Relaxed structures from a DFT study of interstitial O near the interface of amorphous HfO2 on amorphous InGaZnO4

They can include metastable forms and reference structures, such as a clean host or a free molecule. Learned potentials proposed many of the starting structures, and made any amorphous part.

A periodic cell (Ga40Hf80In40O321Zn40, charge -2), relaxed in HSE06:
521
Lattice="11 11 0 -11 11 0 0 0 26.3517" pbc="T T T"
O -4.998 8.384 0.117
O 6.015 8.392 0.104
O -3.156 11.988 0.078
O 7.879 12.025 0.065
In 1.707 9.303 0.232
In 1.678 20.288 0.221
O 4.316 5.726 0.441
O 4.31 16.717 0.419
O -5.851 11.078 0.472
O 5.168 11.076 0.477
Ga 0.882 4.299 0.733
O -7.609 8.265 0.665
O 3.405 8.264 0.685
Ga 0.885 15.301 0.742
O -0.643 16.541 0.826
In -1.464 2.123 0.89
O -0.613 5.569 0.87
In -1.53 13.117 0.89
Zn -5.777 13.014 1.022
Zn 5.222 13.009 1.019
O 0.199 7.942 1.125
O 0.158 18.939 1.118
O -3.362 9.732 1.529
O 7.634 9.75 1.522
Zn 6.963 7.449 1.565
Zn -4.043 7.481 1.599
O -3.833 5.4 1.689
O -3.826 16.379 1.704
In -6.196 9.546 1.799
In 4.848 9.538 1.808
O -10.271 10.278 1.839
In -1.304 9.523 1.855
O 0.748 10.273 1.854
In -9.119 12.018 1.896
In 1.884 12.024 1.929
In -1.317 20.524 1.857
O 0.762 2.817 2.002
O 1.828 5.337 2.014
O 1.824 16.385 1.977
Zn -3.749 11.553 2.068
Zn 7.263 11.575 2.06
O 0.857 13.871 2.057
Ga -2.009 5.487 2.209
In 3.631 6.573 2.235
O -7.362 13.132 2.218
O 3.653 13.13 2.217
Ga -2.001 16.48 2.199
In 3.617 17.587 2.202
O -2.223 7.416 2.294
O -2.234 18.416 2.31
O -4.38 13.393 2.381
O 6.613 13.407 2.378
Ga 0.647 6.75 2.472
Ga 0.64 17.772 2.471
O -1.764 3.652 2.627
O -1.745 11.842 2.637
O -1.754 14.635 2.628
O 9.242 11.865 2.659
O -5.674 7.736 2.777
O 5.35 7.726 2.787
O -7.812 10.431 2.827
O 3.212 10.429 2.804
Zn 2.913 14.741 2.922
Zn 6.179 15.2 2.932
Zn 2.959 3.747 2.963
Zn -4.813 15.187 2.954
O 1.976 7.804 3.135
O 1.967 18.829 3.116
O -5.164 10.823 3.383
O 5.855 10.83 3.393
O 4.493 4.87 3.495
Ga 1.647 9.606 3.548
O 4.473 15.872 3.457
O -0.549 5.911 3.629
Ga -9.396 9.614 3.566
O -0.552 16.909 3.611
Zn -6.775 11.908 3.723
Zn 4.239 11.907 3.714
In 0.106 3.842 3.791
Zn 8.148 13.449 3.84
In 0.095 14.848 3.805
O -0.721 9.281 3.912
Zn -2.852 13.443 3.851
O -0.724 20.291 3.914
O -9.792 11.599 4.087
O 1.22 11.621 4.08
O -3.372 5.995 4.528
In -1.903 7.586 4.505
In -1.911 18.59 4.506
O 1.984 4.003 4.633
In -0.797 11.357 4.577
In 10.182 11.37 4.598
O 1.976 15.027 4.615
O -3.363 16.991 4.568
In -5.235 7.202 4.748
In 5.78 7.176 4.769
Ga -4.16 10.376 4.828
Ga 6.831 10.374 4.855
O 3.654 17.833 4.942
O 3.676 6.816 4.951
O -3.725 8.647 4.957
O 7.273 8.645 4.985
O -4.231 14.286 5.026
O 6.771 14.284 5.03
O -0.795 2.651 5.198
O -2.813 11.662 5.214
O 8.169 11.665 5.249
O -0.8 13.646 5.201
O -8.987 9.418 5.42
O 2.107 9.482 5.379
O -7.254 12.69 5.411
O 3.746 12.7 5.394
In 3.631 15.839 5.54
In 3.608 4.835 5.629
Ga -3.755 4.827 5.895
Ga -3.759 15.812 5.926
Ga -8.022 8.026 6.119
Ga 2.987 8.045 6.08
In -9.001 11.62 6.082
In 2.024 11.609 6.083
Zn -5.557 13.146 6.093
Zn 5.45 13.131 6.06
O -5.382 5.623 6.307
O -5.022 11.093 6.294
O 5.959 11.082 6.321
O -5.387 16.603 6.34
O -1.12 7.512 6.449
O -1.069 18.498 6.431
O -0.033 10.751 6.478
O -0.057 21.773 6.502
O -6.253 8.486 6.653
O 4.729 8.469 6.711
Zn 0.347 8.804 6.775
Zn 0.363 19.821 6.772
Ga -0.347 3.078 6.944
Ga -0.34 14.06 6.94
Ga -3.222 11.955 7.073
Ga 7.762 11.966 7.107
O 1.772 7.457 7.283
O 0.052 4.796 7.442
O -2.69 4.916 7.394
Ga -6.136 10.153 7.426
O -2.644 15.883 7.39
O 1.818 18.437 7.397
Ga 4.843 10.14 7.472
O 0.079 15.773 7.458
O 1.02 1.942 7.582
Ga -1.258 6.119 7.594
O 1.026 12.931 7.583
O 3.281 15.484 7.558
Ga -1.239 17.104 7.573
O 3.284 4.502 7.666
Zn -5.451 7.01 7.707
O -7.89 10.658 7.654
O 3.102 10.7 7.718
O -4.443 13.232 7.681
O 6.488 13.237 7.705
O -1.791 2.192 7.77
Zn 5.459 6.951 7.775
O -1.759 13.162 7.773
Zn 1.753 5.674 8.098
O -2.519 10.583 8.07
O 8.491 10.627 8.127
Zn 1.758 16.619 8.081
In -0.593 11.398 8.443
In 10.43 11.444 8.477
O -3.848 7.337 8.696
O 7.104 7.334 8.695
O 0.55 9.553 8.814
O 0.566 20.565 8.823
In -3.205 3.467 8.917
In -3.147 14.427 8.941
O -5.238 10.391 8.967
O 5.77 10.441 8.986
Zn 2.187 2.239 9.082
Zn 2.062 13.32 9.126
Ga 4.263 15.56 9.188
O 4.452 17.476 9.194
Ga 4.359 4.437 9.348
O 4.452 6.38 9.315
O -0.903 6.777 9.341
In -3.474 9.236 9.309
In 7.519 9.225 9.282
Ga -8.643 10.022 9.256
Ga 2.331 9.99 9.298
O -0.856 17.736 9.309
O -6.898 13.543 9.391
Zn -5.39 12.298 9.466
Zn 5.556 12.384 9.454
O 3.962 13.727 9.576
O -4.764 15.507 9.901
O 6.091 15.529 9.913
O 1.904 5.899 10.037
O -7.392 8.932 10.028
O 3.668 8.926 9.956
Ga -0.167 8.392 10.097
O 2.409 16.41 10.137
Ga -0.178 19.382 10.054
O -8.781 11.528 10.213
O 2.143 11.511 10.269
O -3.764 12.938 10.349
O 7.223 12.952 10.319
O -0.806 1.034 10.444
O -0.89 11.956 10.403
In -4.731 6.645 10.527
Ga 3.11 18.169 10.506
O -2.097 4.021 10.62
In 6.274 6.623 10.563
Ga 3.131 7.209 10.563
O -1.762 20.15 10.636
O -1.78 9.131 10.668
O -2.038 14.988 10.689
O 1.507 2.861 10.838
Ga -1.503 5.753 10.773
Ga -1.493 16.746 10.77
O 1.357 13.837 10.889
O 1.334 18.943 11.01
O 1.372 8.248 11.078
O -4.597 8.797 11.105
O 6.45 8.825 11.102
O 3.643 4.346 11.179
Ga -6.169 9.841 11.206
Ga 4.877 9.847 11.159
O -5.934 11.639 11.314
O 5.047 11.662 11.257
Ga 1.663 4.603 11.351
In 8.44 11.662 11.385
In -2.6 11.656 11.454
In 3.407 12.819 11.517
O -2.919 6.512 11.626
Zn -10.16 11.814 11.574
Zn 0.656 11.753 11.56
In -7.402 13.051 11.575
Ga 1.609 15.503 11.588
O -2.885 17.558 11.588
Zn -4.002 14.404 11.729
Zn 6.917 14.356 11.717
O -0.113 5.245 11.846
O -6.525 6.678 11.8
O -0.075 16.377 11.843
O 4.52 6.776 11.914
In -1.038 3.29 12.457
O 3.32 14.781 12.458
O 0.431 21.12 12.536
In -2.428 8.546 12.637
In 8.484 8.556 12.594
O 0.276 10.15 12.631
In -1.031 14.325 12.585
Ga 4.393 5.041 12.74
O 4.104 9.428 12.776
Ga 4.413 16.189 12.823
O -6.852 9.364 12.854
O -2.801 13.188 12.944
O 8.166 13.215 12.882
Ga 1.047 19.455 12.89
Ga 1.044 8.532 12.953
O -4.781 15.574 13.05
O -2.992 10.554 13.121
O 8.041 10.593 13.065
O 6.124 15.504 13.068
O 0.206 1.882 13.241
O -8.314 11.989 13.23
O 1.512 4.301 13.302
O -0.617 7.609 13.292
O 0.199 12.809 13.27
O -0.663 18.696 13.344
O 1.942 6.934 13.414
Zn 5.34 8.094 13.392
O 2.877 12.102 13.408
O 1.921 17.867 13.424
Zn -5.487 8.287 13.535
O -6.994 14.269 13.451
O 1.086 15.231 13.494
Zn -3.354 5.812 13.626
Zn -3.439 16.865 13.734
O 7.122 7.7 13.827
O -1.62 4.72 13.912
O -3.789 7.669 13.866
Hf 0.212 5.85 13.998
O -1.708 15.779 13.951
Zn 10.911 11.043 14.082
Hf 0.075 16.936 14.088
Hf 2.122 2.624 14.217
Zn -7.736 10.406 14.244
Zn -0.15 11.04 14.197
Zn 3.324 10.361 14.273
Hf 1.98 13.637 14.265
O 4.228 5.692 14.553
O 4.18 16.604 14.611
Hf -3.214 11.972 14.74
Hf 7.808 12.023 14.673
O 1.821 8.981 14.847
O 1.843 19.949 14.839
O 6.079 13.376 15.114
Hf 2.94 7.197 15.213
O -4.886 13.251 15.211
Hf 2.915 18.206 15.235
O -6.302 8.165 15.344
O 4.641 8.289 15.261
Hf -5.704 15.102 15.262
O 9.432 11.119 15.364
Hf 5.468 15.254 15.414
O -1.607 11.078 15.478
O -3.824 5.252 15.59
O -2.049 2.517 15.679
O 1.627 5.671 15.709
O -9.999 11.268 15.725
O -2.051 13.494 15.714
O 3.494 13.989 15.735
O -3.95 16.202 15.687
O 1.55 16.719 15.725
O 0.906 2.778 15.827
O -0.81 6.09 15.814
O 6.507 10.976 15.834
O 0.967 11.259 15.799
O -4.459 10.843 15.919
O 0.852 13.732 15.874
O -7.496 13.877 15.895
O -0.92 17.076 15.918
Hf -1.989 4.482 16.104
O -7.037 10.691 16.061
O 3.966 10.744 16.087
Hf -2.096 15.449 16.156
Hf 4.905 12.381 16.507
Hf -6.075 12.292 16.601
Hf -0.509 1.419 16.65
Hf 5.686 9.24 16.668
Hf -0.546 12.39 16.747
O 7.417 8.293 16.772
Hf -5.282 9.138 16.752
Hf 1.157 20.622 16.821
Hf 1.124 9.592 16.854
O -3.61 8.071 16.994
O 2.299 7.771 17.147
O -0.325 8.155 17.212
O 2.309 18.78 17.158
O -0.302 19.196 17.154
O -5.68 15.277 17.324
Hf 2.024 3.327 17.436
Hf 0.557 6.305 17.352
O 5.408 15.341 17.385
Hf 0.526 17.337 17.383
O -0.201 4.2 17.458
Hf 1.955 14.356 17.452
O -0.235 15.148 17.517
O 5 7.482 17.824
O 10.464 10.613 17.825
O -2.767 4.714 17.93
O -6.017 7.448 17.937
O -0.539 10.579 17.92
O -2.817 15.645 18.009
Hf -4.485 17.09 17.985
Hf -2.093 19.837 17.982
Hf -4.376 6.165 18.148
O 5.997 12.53 18.141
Hf -2.056 8.731 18.172
O -4.944 12.494 18.217
O 3.558 13.27 18.231
O -1.619 1.98 18.298
O -8.685 10.205 18.302
O 2.324 10.2 18.292
O -7.42 13.19 18.303
O 1.105 1.866 18.403
O -1.669 12.943 18.367
O 1.1 12.857 18.426
O 2.056 5.131 18.491
O 2.031 16.145 18.499
O -5.907 9.925 18.603
O 5.12 9.931 18.596
O 7.941 10.461 18.633
O -3.064 10.366 18.706
Hf -7.52 8.472 19.024
Hf 3.517 8.499 18.999
O -2.984 18.234 18.985
Hf -1.204 3.811 19.226
O -0.438 6.024 19.248
O -2.962 7.185 19.224
Hf -5.688 14.264 19.214
Hf 5.266 14.256 19.218
O -0.447 17.024 19.211
Hf -1.277 14.805 19.284
Hf 9.597 11.448 19.608
Hf -8.403 11.799 19.632
Hf 2.606 11.801 19.614
O -5.291 16.389 19.62
O -5.252 5.35 19.727
O 1.642 7.771 19.717
Hf -1.432 11.427 19.675
O 1.608 18.764 19.71
Hf -4.73 11.136 19.836
Hf 6.3 11.208 19.804
O -1.092 19.832 19.924
O -1.067 8.772 20.02
Hf 1.336 5.749 20.33
O 6.854 13.608 20.262
O -4.069 13.812 20.274
O -6.367 12.28 20.439
O 4.578 12.278 20.379
Hf 1.296 16.734 20.359
O -2.378 4.794 20.499
O -10.528 11.156 20.544
O 0.453 3.965 20.618
O -8.036 9.931 20.62
O 2.971 9.942 20.612
O 0.454 11.15 20.588
O 0.451 14.941 20.625
Hf -1.803 17.887 20.613
O -1.317 2.224 20.747
O -6.814 7.591 20.701
O 4.227 7.62 20.672
O -2.275 15.908 20.651
O -1.321 13.215 20.792
O -6.865 14.832 20.774
O 4.119 14.817 20.795
Hf -1.774 6.705 20.854
Hf 0.74 9.108 21.041
O -2.962 11.178 21.027
O 8.088 11.166 20.979
Hf 0.727 20.12 21.032
O 2.274 12.927 21.322
O -8.728 12.952 21.32
O -5.04 9.821 21.505
O 5.986 9.861 21.476
Hf 4.602 5.726 21.553
Hf 4.604 16.712 21.602
O 0.119 6.941 21.73
O 0.057 17.952 21.688
Hf 0.378 2.209 21.828
Hf -3.409 3.616 21.814
Hf 0.386 13.169 21.84
O -3.083 7.765 21.924
Hf -3.383 14.694 21.915
O -3.038 18.74 21.929
O 2.494 5.9 21.953
O 2.462 16.888 21.971
O -4.593 16.285 22.223
O -4.561 5.21 22.286
Hf -6.878 9.188 22.271
Hf 4.146 9.205 22.258
Hf -6.867 13.327 22.308
Hf 4.125 13.311 22.313
Hf -3.125 9.725 22.443
Hf 7.893 9.732 22.406
O -0.921 20.533 22.54
O 2.034 8.653 22.585
O -0.944 9.513 22.569
O 2.001 19.642 22.576
O -6.981 11.204 22.843
O 4.049 11.203 22.843
O -2.155 5.462 22.864
O -4.839 13.494 22.946
O 6.154 13.452 22.919
O -5.975 7.355 23.118
O 5.027 7.394 23.129
O 4.091 4.269 23.201
O 4.092 15.262 23.212
O -2.376 16.278 23.175
O -2.273 2.812 23.303
O 0.6 0.789 23.426
Hf 1.498 6.918 23.421
O -2.248 13.7 23.357
Hf 1.442 17.918 23.423
O 0.393 3.362 23.494
O 0.606 11.752 23.453
O 0.422 14.313 23.523
Hf -3.793 6.666 23.579
Hf -3.838 17.693 23.604
O 8.501 11.062 24.012
O -3.795 8.697 24.141
O 7.213 8.758 24.109
O -2.519 11.001 24.067
O -7.755 13.089 24.288
O 3.249 13.072 24.289
Hf -1.323 4.366 24.366
Hf -0.613 10.364 24.383
Hf 10.392 10.396 24.362
Hf -1.262 15.217 24.405
O -7.102 9.246 24.503
O 3.889 9.256 24.529
O -0.045 16.988 24.523
O 0.05 5.997 24.559
O -4.902 11.258 24.567
O 6.113 11.282 24.581
Hf -3.732 12.945 24.607
Hf 7.301 12.959 24.579
O 2.906 6.316 24.69
O 2.874 17.337 24.684
O -5.155 5.806 24.904
O 0.596 8.597 24.899
Hf -6.902 11.217 24.865
Hf 4.123 11.215 24.875
O -5.192 16.774 24.894
O 0.576 19.593 24.878
Hf 1.191 2.044 24.973
Hf 1.216 12.974 25.012
Hf 3.996 4.331 25.164
Hf 3.973 15.331 25.174
O -2.522 6.317 25.252
Hf -6.48 7.396 25.313
Hf 4.511 7.401 25.341
O -2.68 17.534 25.414
O -2.786 3.572 25.624
O -5.453 14.044 25.75
O -2.747 14.526 25.706
Hf -3.741 9.971 25.792
Hf 7.274 9.99 25.784
O 5.527 14.063 25.76
O -0.218 0.786 25.889
O -0.259 3.303 25.937
Hf -0.857 7.232 25.868
O -1.715 9.186 25.912
O -0.223 11.725 25.919
Hf -0.91 18.237 25.859
O -1.693 20.262 25.905
O 2.247 3.665 25.999
O -0.22 14.219 25.998
O 2.241 14.659 25.996
O -8.648 11.354 26.109
O 2.367 11.371 26.125
Zn -4.113 15.831 26.227
Zn -4.185 4.777 26.252
